Computed properties of Cs3AsS3 (R3m)

Cs3AsS3 was modelled from Cs3PS3 (R3m; itself a constructed crystal) by replacing P by As.

The geometry is from r2SCAN (our DFT code, 500 eV cutoff) under symmetry constraints. Single-point runs followed with the hybrid HSE06 (VASP). Values from PBEsol (our DFT code) follow a separate relaxation.

Computing times, on virtual CPUs of a shared AMD EPYC server
Method | k-points | One run
r2SCAN (our DFT code) | 5×5×5 | 58 s on 1 CPU
PBEsol (our DFT code) | 5×5×5 | 36 s on 1 CPU
r2SCAN+D4 (our DFT code) | 5×5×5 | 36 s on 1 CPU
TASK (GPAW) | 5×5×5 | not given
HSE06 (VASP) | 3×3×3 | not given
One run is the wall time to compute the 7-atom cell from scratch, at fixed geometry with those k-points, plus any analysis of its bands, orbitals and charges, which differs between methods.

The formation energy's elemental references include the S8 molecule.

The crystal is trigonal (R3m). Its primitive cell in POSCAR format:
Cs3AsS3
1.0
3.1924 5.5293 2.3575
-6.3847 0 2.3575
3.1924 -5.5293 2.3575
As S Cs
1 3 3
Direct
0.3786 0.3786 0.3786
0.3961 0.3961 0.7203
0.3961 0.7203 0.3961
0.7203 0.3961 0.3961
0.8625 0.8625 0.2745
0.8625 0.2745 0.8625
0.2745 0.8625 0.8625

Band gap (eV): r2SCAN gives 2.57, HSE06 gives 3.16, PBEsol gives 2.11
Formation energy (eV/atom): r2SCAN gives −1.109, PBEsol gives −0.948
Volume per atom (Å³): r2SCAN gives 35.67, PBEsol gives 33.85
Mean static permittivity: r2SCAN gives 8.8, PBEsol gives 9.4
Bulk modulus (GPa): PBEsol gives 14
Harmonic-mean electron mass (m_e): r2SCAN gives 0.631, PBEsol gives 0.563

In r2SCAN the gap is indirect; the valence edge is mainly S p.

At 0 K, r2SCAN finds no imaginary vibration at the zone centre.